Relaxed surfaces of Mn5Fe3C4 (Amm2)

Miller indices refer to the conventional cell with roughly a = 8.9 Å, b = 5.3 Å, c = 9.2 Å. A slab's termination, or an adsorbate's site, needn't be the most stable one. Unless it was free, the lattice is the bulk crystal's, which may come from another functional.

A (001) slab (32 C, 24 Fe and 40 Mn atoms, net moment 11.1 μB), relaxed in r2SCAN with the first 48 atoms held:
96
Lattice="5.3612 0 0 0 9.2214 0 0 0 31.6949" pbc="T T F"
Fe 2.681 1.241 11.846
Fe 2.681 7.98 11.846
Fe 0 1.228 11.852
Fe 0 7.994 11.852
C 2.681 4.611 12.024
C 0 4.611 12.05
C 1.335 0 12.638
C 4.026 0 12.638
Mn 1.341 3.372 12.784
Mn 4.02 3.372 12.784
Mn 1.341 5.85 12.784
Mn 4.02 5.85 12.784
Mn 1.339 1.243 14.195
Mn 4.023 1.243 14.195
Mn 1.339 7.978 14.195
Mn 4.023 7.978 14.195
C 1.332 4.611 14.35
C 4.029 4.611 14.35
C 0 0 14.94
C 2.681 0 14.967
Fe 0 3.371 15.144
Mn 2.681 3.358 15.139
Fe 0 5.851 15.144
Mn 2.681 5.863 15.139
Fe 0 1.241 16.551
Fe 2.681 1.228 16.557
Fe 0 7.98 16.551
Fe 2.681 7.994 16.557
C 0 4.611 16.73
C 2.681 4.611 16.756
C 1.345 0 17.343
C 4.016 0 17.343
Mn 1.339 3.372 17.489
Mn 4.022 3.372 17.489
Mn 1.339 5.85 17.489
Mn 4.022 5.85 17.489
Mn 1.342 1.243 18.901
Mn 4.019 1.243 18.901
Mn 1.342 7.978 18.901
Mn 4.019 7.978 18.901
C 1.349 4.611 19.056
C 4.012 4.611 19.056
C 2.681 0 19.646
C 0 0 19.672
Mn 0 3.358 19.845
Fe 2.681 3.371 19.849
Mn 0 5.863 19.845
Fe 2.681 5.851 19.849
Fe 0 1.295 7.263
Fe 2.681 1.291 7.276
Fe 0 7.926 7.263
Fe 2.681 7.93 7.276
C 0 4.611 7.416
C 2.681 4.611 7.408
C 1.338 0 7.753
C 4.024 0 7.753
Mn 1.343 3.4 8.004
Mn 4.018 3.4 8.004
Mn 1.343 5.821 8.004
Mn 4.018 5.821 8.004
Mn 1.341 1.236 9.499
Mn 4.02 1.236 9.499
Mn 1.341 7.986 9.499
Mn 4.02 7.986 9.499
C 1.352 4.611 9.642
C 4.009 4.611 9.642
C 2.681 0 10.228
C 0 0 10.255
Mn 0 3.359 10.418
Fe 2.681 3.371 10.428
Mn 0 5.863 10.418
Fe 2.681 5.85 10.428
Fe 0 1.227 21.265
Fe 2.681 1.241 21.251
Fe 0 7.995 21.265
Fe 2.681 7.98 21.251
C 0 4.611 21.476
C 2.681 4.611 21.473
C 1.338 0 22.022
C 4.023 0 22.022
Mn 1.346 3.371 22.205
Mn 4.015 3.371 22.205
Mn 1.346 5.85 22.205
Mn 4.015 5.85 22.205
Mn 1.33 1.21 23.649
Mn 4.031 1.21 23.649
Mn 1.33 8.012 23.649
Mn 4.031 8.012 23.649
C 1.343 4.611 23.996
C 4.018 4.611 23.996
C 2.681 0 24.234
C 0 0 24.269
Fe 0 3.323 24.44
Fe 0 5.899 24.44
Mn 2.681 3.228 24.554
Mn 2.681 5.993 24.554

A (001) slab (32 C, 24 Fe and 40 Mn atoms, net moment 1.1 μB), relaxed in r2SCAN with the first 48 atoms held:
96
Lattice="5.3612 0 0 0 9.2214 0 0 0 31.6907" pbc="T T F"
Mn 1.342 1.243 11.846
Mn 4.019 1.243 11.846
Mn 1.342 7.978 11.846
Mn 4.019 7.978 11.846
C 1.349 4.611 12
C 4.012 4.611 12
C 0 0 12.617
C 2.681 0 12.59
Mn 0 3.358 12.79
Fe 2.681 3.371 12.794
Mn 0 5.863 12.79
Fe 2.681 5.851 12.794
Fe 0 1.228 14.207
Fe 2.681 1.241 14.201
Fe 0 7.994 14.207
Fe 2.681 7.98 14.201
C 0 4.611 14.406
C 2.681 4.611 14.38
C 1.335 0 14.993
C 4.026 0 14.993
Mn 1.341 3.372 15.14
Mn 4.02 3.372 15.14
Mn 1.341 5.85 15.14
Mn 4.02 5.85 15.14
Mn 1.339 1.243 16.551
Mn 4.023 1.243 16.551
Mn 1.339 7.978 16.551
Mn 4.023 7.978 16.551
C 1.332 4.611 16.706
C 4.029 4.611 16.706
C 0 0 17.296
C 2.681 0 17.322
Fe 0 3.371 17.5
Mn 2.681 3.358 17.495
Fe 0 5.851 17.5
Mn 2.681 5.863 17.495
Fe 0 1.241 18.907
Fe 2.681 1.228 18.913
Fe 0 7.98 18.907
Fe 2.681 7.994 18.913
C 0 4.611 19.085
C 2.681 4.611 19.111
C 1.345 0 19.699
C 4.016 0 19.699
Mn 1.339 3.372 19.845
Mn 4.022 3.372 19.845
Mn 1.339 5.85 19.845
Mn 4.022 5.85 19.845
Mn 1.34 1.365 7.248
Mn 4.021 1.365 7.248
Mn 1.34 7.857 7.248
Mn 4.021 7.857 7.248
C 1.313 4.611 7.49
C 4.049 4.611 7.49
C 0 0 7.569
C 2.681 0 7.723
Mn 2.681 3.395 8.042
Mn 2.681 5.826 8.042
Fe 0 3.39 8.073
Fe 0 5.831 8.073
Fe 0 1.24 9.522
Fe 2.681 1.235 9.486
Fe 0 7.982 9.522
Fe 2.681 7.987 9.486
C 0 4.611 9.69
C 2.681 4.611 9.716
C 1.364 0 10.291
C 3.997 0 10.291
Mn 1.338 3.372 10.437
Mn 4.023 3.372 10.437
Mn 1.338 5.849 10.437
Mn 4.023 5.849 10.437
Mn 1.341 1.242 21.249
Mn 4.02 1.242 21.249
Mn 1.341 7.979 21.249
Mn 4.02 7.979 21.249
C 1.342 4.611 21.416
C 4.019 4.611 21.416
C 0 0 22.006
C 2.681 0 21.995
Mn 0 3.357 22.204
Fe 2.681 3.377 22.215
Fe 2.681 5.844 22.215
Mn 0 5.864 22.204
Fe 0 1.203 23.64
Fe 2.681 1.21 23.617
Fe 0 8.018 23.64
Fe 2.681 8.011 23.617
C 2.681 4.611 24.006
C 0 4.611 24.081
C 1.341 0 24.157
C 4.02 0 24.157
Mn 1.337 3.238 24.458
Mn 4.024 3.238 24.458
Mn 1.337 5.983 24.458
Mn 4.024 5.983 24.458

A (100) slab (32 C, 24 Fe and 40 Mn atoms), relaxed in r2SCAN with the first 48 atoms held:
96
Lattice="5.3612 0 0 0 9.4111 0 0 0 30.608" pbc="T T F"
Fe 0 0.076 11.762
Fe 2.681 0.07 11.776
Mn 1.339 2.432 11.76
Mn 4.023 2.432 11.76
Fe 0 4.776 11.776
Fe 2.681 4.782 11.762
Mn 1.342 7.138 11.76
Mn 4.019 7.138 11.76
C 0 1.688 13.003
C 2.681 1.661 13.003
C 1.335 3.99 13.003
C 4.026 3.99 13.003
C 0 6.366 13.003
C 2.681 6.393 13.003
C 1.345 8.696 13.003
C 4.016 8.696 13.003
Fe 0 0.076 14.245
Fe 2.681 0.07 14.231
Mn 1.339 2.432 14.247
Mn 4.023 2.432 14.247
Fe 0 4.776 14.231
Fe 2.681 4.782 14.245
Mn 1.342 7.138 14.247
Mn 4.019 7.138 14.247
Fe 0 1.484 16.374
Mn 2.681 1.488 16.361
Mn 1.341 3.844 16.375
Mn 4.02 3.844 16.375
Mn 0 6.194 16.361
Fe 2.681 6.189 16.374
Mn 1.339 8.549 16.375
Mn 4.022 8.549 16.375
C 1.332 2.278 17.614
C 4.029 2.278 17.614
C 0 4.577 17.614
C 2.681 4.603 17.614
C 1.349 6.983 17.614
C 4.012 6.983 17.614
C 0 9.309 17.614
C 2.681 9.283 17.614
Fe 0 1.484 18.854
Mn 2.681 1.488 18.867
Mn 1.341 3.844 18.853
Mn 4.02 3.844 18.853
Mn 0 6.194 18.867
Fe 2.681 6.189 18.854
Mn 1.339 8.549 18.853
Mn 4.022 8.549 18.853
Mn 2.681 1.472 7.052
Mn 1.356 3.853 7.112
Mn 4.005 3.853 7.112
Mn 0 6.177 7.052
Mn 1.325 8.558 7.112
Mn 4.037 8.558 7.112
Fe 0 1.5 7.234
Fe 2.681 6.206 7.234
C 1.337 2.262 8.395
C 4.024 2.262 8.395
C 0 4.592 8.359
C 2.681 4.61 8.376
C 1.343 6.968 8.395
C 4.018 6.968 8.395
C 0 9.316 8.376
C 2.681 9.298 8.359
Mn 2.681 1.465 9.602
Mn 1.341 3.832 9.618
Mn 4.021 3.832 9.618
Mn 0 6.17 9.602
Mn 1.34 8.537 9.618
Mn 4.021 8.537 9.618
Fe 0 1.474 9.671
Fe 2.681 6.18 9.671
Fe 0 0.092 20.973
Fe 2.681 0.085 21.009
Mn 1.336 2.44 21
Mn 4.026 2.44 21
Fe 0 4.79 21.009
Fe 2.681 4.798 20.973
Mn 1.345 7.146 21
Mn 4.016 7.146 21
C 1.334 4.004 22.24
C 4.028 4.004 22.24
C 1.347 8.71 22.24
C 4.014 8.71 22.24
C 0 1.682 22.274
C 2.681 1.668 22.255
C 0 6.374 22.255
C 2.681 6.388 22.274
Fe 0 0.067 23.425
Fe 2.681 4.772 23.425
Fe 2.681 0.073 23.458
Mn 1.342 2.439 23.518
Mn 4.019 2.439 23.518
Fe 0 4.779 23.458
Mn 1.338 7.145 23.518
Mn 4.023 7.145 23.518

A (101) slab (32 C, 24 Fe and 40 Mn atoms, net moment 7.7 μB), relaxed in r2SCAN with the first 36 atoms held:
96
Lattice="5.3612 0 0 0 13.1759 0 0 0 27.0419" pbc="T T F"
Fe 0 3.419 11.302
Mn 2.681 3.413 11.29
Mn 1.341 6.839 11.421
Mn 4.02 6.839 11.421
C 1.332 4.854 11.632
C 4.029 4.854 11.632
C 2.681 11.02 12.045
C 0 11.001 12.063
Fe 0 9.006 12.3
Fe 2.681 9.001 12.285
Mn 1.342 12.422 12.412
Mn 4.019 12.422 12.412
Mn 1.339 1.744 12.944
Mn 4.022 1.744 12.944
Fe 0 5.155 13.073
Mn 2.681 5.167 13.079
C 2.681 3.135 13.315
C 0 3.154 13.297
C 1.335 9.304 13.727
C 4.026 9.304 13.727
Mn 1.339 7.321 13.929
Mn 4.023 7.321 13.929
Fe 0 10.724 14.053
Fe 2.681 10.738 14.059
Mn 0 0.052 14.583
Fe 2.681 0.058 14.595
Mn 1.339 3.478 14.714
Mn 4.022 3.478 14.714
C 1.349 1.493 14.925
C 4.012 1.493 14.925
C 0 7.659 15.338
C 2.681 7.64 15.357
Fe 0 5.64 15.579
Fe 2.681 5.645 15.593
Mn 1.339 9.061 15.705
Mn 4.023 9.061 15.705
C 1.379 2.999 7.206
C 3.982 2.999 7.206
Mn 1.342 0.96 7.273
Mn 4.019 0.96 7.273
Fe 0 4.156 7.537
Fe 2.681 4.289 7.554
Mn 0 6.849 7.887
Fe 2.681 6.792 8.029
Mn 1.349 10.18 8.16
Mn 4.012 10.18 8.16
C 1.363 8.263 8.307
C 3.998 8.263 8.307
C 0 1.173 8.718
C 2.681 1.18 8.731
Fe 2.681 12.335 9.004
Fe 0 12.356 9.009
Mn 1.341 2.582 9.154
Mn 4.02 2.582 9.154
Mn 1.329 5.121 9.655
Mn 4.033 5.121 9.655
Mn 0 8.501 9.734
Fe 2.681 8.504 9.78
C 0 6.523 10.024
C 2.681 6.524 10.006
C 1.333 12.646 10.424
C 4.029 12.646 10.424
Mn 1.342 10.674 10.644
Mn 4.019 10.674 10.644
Fe 2.681 0.873 10.742
Fe 0 0.913 10.768
Fe 2.681 1.807 16.344
Mn 1.337 11.574 16.252
Mn 4.024 11.574 16.252
Mn 0 1.825 16.366
C 0 12.964 16.617
C 2.681 12.972 16.594
C 1.347 5.949 17.031
C 4.014 5.949 17.031
Mn 1.344 3.976 17.229
Mn 4.017 3.976 17.229
Fe 0 7.353 17.332
Fe 2.681 7.347 17.351
Fe 0 9.86 17.845
Mn 2.681 9.895 17.874
Mn 1.338 0.114 18.044
Mn 4.023 0.114 18.044
C 1.328 11.291 18.244
C 4.033 11.291 18.244
C 0 4.232 18.635
Fe 2.681 2.268 18.71
C 2.681 4.221 18.664
Fe 0 2.286 18.839
Mn 1.341 5.654 19.039
Mn 4.02 5.654 19.039
Mn 1.335 8.284 19.494
Mn 4.026 8.284 19.494
Fe 0 11.46 19.668
C 2.681 9.529 19.837
C 0 9.553 19.834
Mn 2.681 11.486 19.758

A (010) slab (32 C, 24 Fe and 40 Mn atoms), relaxed in r2SCAN:
96
Lattice="9.4111 0 0 0 9.2214 0 0 0 25.0194" pbc="T T F"
Mn 0.823 3.304 7.142
C 2.281 4.611 7.127
Mn 0.823 5.918 7.142
C 0.845 0 7.203
Mn 2.289 1.31 7.185
Mn 2.289 7.912 7.185
C 3.171 0 8.374
Fe 9.391 1.186 8.422
Mn 3.183 3.42 8.368
C 9.383 4.611 8.359
Mn 3.183 5.801 8.368
Fe 9.391 8.036 8.422
C 7.911 0 8.643
Fe 7.94 3.29 8.617
C 4.699 4.611 8.55
Fe 7.94 5.932 8.617
Fe 4.607 1.297 8.682
Fe 4.607 7.924 8.682
C 0.748 0 9.84
C 5.509 0 9.791
Mn 2.277 1.248 9.838
Mn 7.028 1.212 9.795
Mn 0.849 3.377 9.816
Mn 5.526 3.413 9.764
C 2.401 4.611 9.801
C 7.074 4.611 9.76
Mn 0.849 5.845 9.816
Mn 5.526 5.809 9.764
Mn 2.277 7.973 9.838
Mn 7.028 8.009 9.795
C 4.787 4.611 11.147
C 3.064 0 11.167
C 7.783 0 11.173
Fe 4.658 1.245 11.164
Fe 9.364 1.228 11.168
Fe 3.187 3.373 11.152
Mn 7.894 3.354 11.165
C 0.088 4.611 11.155
Fe 3.187 5.848 11.152
Mn 7.894 5.867 11.165
Fe 4.658 7.976 11.164
Fe 9.364 7.993 11.168
C 0.737 0 12.503
C 5.443 0 12.516
Mn 2.298 1.237 12.51
Mn 7.004 1.237 12.509
Mn 0.828 3.38 12.511
Mn 5.533 3.38 12.508
C 2.405 4.611 12.495
C 7.111 4.611 12.524
Mn 0.828 5.842 12.511
Mn 5.533 5.842 12.508
Mn 2.298 7.984 12.51
Mn 7.004 7.984 12.509
C 3.077 0 13.846
C 7.769 0 13.852
Fe 4.658 1.228 13.851
Fe 9.363 1.245 13.855
Mn 3.188 3.354 13.854
Fe 7.892 3.373 13.867
C 0.081 4.611 13.873
C 4.794 4.611 13.865
Fe 7.892 5.848 13.867
Mn 3.188 5.867 13.854
Fe 4.658 7.993 13.851
Fe 9.363 7.976 13.855
C 0.803 0 15.228
C 5.453 0 15.179
Mn 2.322 1.212 15.224
Mn 6.982 1.248 15.181
Mn 5.554 3.377 15.204
C 7.106 4.611 15.219
Mn 5.554 5.845 15.204
Mn 2.322 8.009 15.224
Mn 6.982 7.973 15.181
Mn 0.82 3.413 15.256
C 2.368 4.611 15.259
Mn 0.82 5.809 15.256
Fe 9.313 1.297 16.337
Fe 9.313 7.924 16.337
C 3.205 0 16.376
Fe 3.234 3.29 16.403
Fe 3.234 5.932 16.403
C 9.404 4.611 16.469
C 7.877 0 16.644
Fe 4.685 1.186 16.597
Fe 4.685 8.036 16.597
Mn 7.889 3.42 16.652
C 4.677 4.611 16.66
Mn 7.889 5.801 16.652
C 5.55 0 17.816
Mn 6.994 1.31 17.834
Mn 6.994 7.912 17.834
Mn 5.529 3.304 17.878
C 6.987 4.611 17.893
Mn 5.529 5.918 17.878
